Relaxed structures: I4/m Nb5Te4(100) on F-43m ZnTe(110)

2 cells of Nb5Te4(100) on 3 of ZnTe(110), with [001] along [1-1-2]; the film is strained by +2.0% and +1.1% in the plane and −2.1% along its normal. The learned potential PET-MAD placed the film on the substrate, for up to three pairs of terminations. DFT then relaxed up to 6 Å on each side of the interface, with the rest of the substrate held and the rest of the film rigid, and the same atoms of each slab alone.

The interface (30 Nb, 51 Te and 27 Zn atoms), relaxed in r2SCAN+rVV10:
108
Lattice="4.303 6.0853 0 -8.606 6.0853 0 0 0 50.4" pbc="T T F"
Te -2.155 4.4 7.262
Te 2.148 4.4 7.262
Te -2.155 10.485 7.262
Zn -4.308 5.62 7.99
Zn -0.005 5.62 7.99
Zn -4.308 11.705 7.99
Zn -2.153 3.059 9.522
Zn 2.15 3.059 9.522
Zn -2.153 9.144 9.522
Te -0.003 1.528 9.627
Te -4.306 7.613 9.627
Te -0.003 7.614 9.627
Te -2.151 4.547 11.731
Te 2.152 4.547 11.731
Te -2.151 10.633 11.731
Zn -4.302 6.075 11.774
Zn 0.001 6.075 11.774
Zn -4.302 12.16 11.774
Te 0 1.521 13.897
Zn -2.151 3.043 13.897
Zn 2.151 3.043 13.897
Te -4.303 7.607 13.897
Te 0 7.607 13.897
Zn -2.151 9.128 13.897
Zn 0 0 16.048
Te -6.454 4.564 16.048
Te -2.151 4.564 16.048
Te 2.151 4.564 16.048
Zn -4.303 6.085 16.048
Zn 0 6.085 16.048
Te 0 1.521 18.2
Zn -2.151 3.043 18.2
Zn 2.151 3.043 18.2
Te -4.303 7.607 18.2
Te 0 7.607 18.2
Zn -2.151 9.128 18.2
Te 2.128 4.606 20.269
Zn -4.269 6.019 20.285
Zn -4.305 12.163 20.328
Te -2.128 4.519 20.42
Zn -0.028 6.135 20.395
Te -2.148 10.623 20.403
Zn -6.435 9.05 22.281
Te -0.041 1.578 22.44
Te -4.25 7.618 22.367
Te 0.005 7.587 22.624
Zn -2.203 3.118 22.715
Zn -2.115 9.183 22.671
Zn -4.23 11.752 24.034
Zn -4.42 5.785 24.135
Te 2.314 4.235 24.48
Zn 0.14 5.691 24.471
Te -2.156 10.55 24.933
Te -2.276 4.619 24.965
Te 1.701 6.804 26.789
Te 0.199 3.196 27.032
Nb -2.496 3.34 27.987
Nb -0.733 5.762 28.036
Nb 1.963 4.651 28.739
Nb -0.508 1.076 28.757
Te -0.992 8.658 28.804
Te -3.435 5.835 28.854
Nb 1.287 7.085 29.679
Nb -0.558 3.731 29.824
Te -6.756 8.164 30.237
Te -4.324 10.98 30.223
Nb -3.193 3.664 30.77
Nb -1.29 6.29 30.756
Nb -0.783 1.361 31.475
Nb 1.622 4.798 31.464
Te -5.446 4.965 31.863
Te -3.301 7.971 31.863
Te 0.897 7.314 32.515
Te -1.071 4.135 32.659
Nb -5.903 7.562 32.913
Nb -3.752 10.605 32.913
Nb -3.369 5.742 33.578
Nb -1.218 8.785 33.578
Te 0.206 0.972 34.189
Te 2.357 4.015 34.189
Nb -6.004 5.349 34.813
Nb -3.853 8.392 34.813
Te -3.593 3.649 35.433
Te -1.442 6.692 35.433
Nb -6.478 8.006 36.049
Nb -4.327 11.048 36.049
Nb -3.942 6.185 36.707
Nb -1.79 9.228 36.707
Te -0.124 3.449 36.911
Te 2.028 6.492 36.911
Te -6.509 5.728 37.787
Te -4.358 8.771 37.787
Nb -2.727 3.015 37.985
Nb -0.576 6.058 37.985
Nb -0.109 1.164 38.631
Nb 2.043 4.207 38.631
Te -3.043 5.529 39.377
Te -0.892 8.572 39.377
Nb -0.627 3.81 39.73
Nb 1.524 6.852 39.73
Te -6.945 8.284 40.645
Te -4.794 11.327 40.645
Nb -3.055 3.251 41.143
Nb -0.903 6.294 41.143
Nb -1.023 1.814 41.676
Nb 1.129 4.857 41.676
Te -1.291 4.285 43.225
Te 0.86 7.328 43.225

The strained slab of I4/m Nb5Te4(100) alone (30 Nb and 24 Te atoms), relaxed in r2SCAN+rVV10:
54
Lattice="4.303 6.0853 0 -8.606 6.0853 0 0 0 30.24" pbc="T T F"
Te 0.115 3.266 6.677
Te 2.201 6.356 6.982
Nb -2.229 2.883 8.289
Nb -0.305 5.604 8.289
Nb -0.222 1.43 8.844
Nb 1.734 4.196 8.843
Te -0.682 8.393 9.181
Te -2.929 5.418 9.44
Nb 1.596 6.783 10.092
Nb -0.609 3.779 10.295
Te -4.588 11.156 10.526
Te -6.806 8.161 10.72
Nb -3.315 3.247 11.334
Nb -1.012 6.505 11.333
Nb -0.708 1.404 12.009
Nb 1.598 4.665 12.009
Te -5.426 4.882 12.186
Te -3.258 7.949 12.185
Te -1.114 4.135 13.086
Te 1.035 7.18 13.146
Nb -5.863 7.503 13.268
Nb -3.711 10.546 13.268
Nb -3.328 5.683 13.934
Nb -1.177 8.726 13.934
Te 0.247 0.913 14.545
Te 2.398 3.955 14.545
Nb -5.963 5.29 15.169
Nb -3.812 8.333 15.169
Te -3.553 3.59 15.788
Te -1.401 6.633 15.788
Nb -6.438 7.947 16.404
Nb -4.286 10.989 16.404
Nb -3.901 6.126 17.062
Nb -1.749 9.168 17.062
Te -0.083 3.39 17.266
Te 2.069 6.433 17.266
Te -6.468 5.669 18.143
Te -4.317 8.712 18.143
Nb -2.686 2.956 18.341
Nb -0.535 5.999 18.341
Nb -0.068 1.105 18.986
Nb 2.084 4.148 18.986
Te -3.002 5.47 19.732
Te -0.851 8.512 19.732
Nb -0.586 3.75 20.086
Nb 1.565 6.793 20.086
Te -6.905 8.225 21.001
Te -4.753 11.268 21.001
Nb -3.014 3.192 21.499
Nb -0.863 6.234 21.499
Nb -0.982 1.755 22.032
Nb 1.169 4.797 22.032
Te -1.251 4.226 23.58
Te 0.901 7.269 23.58
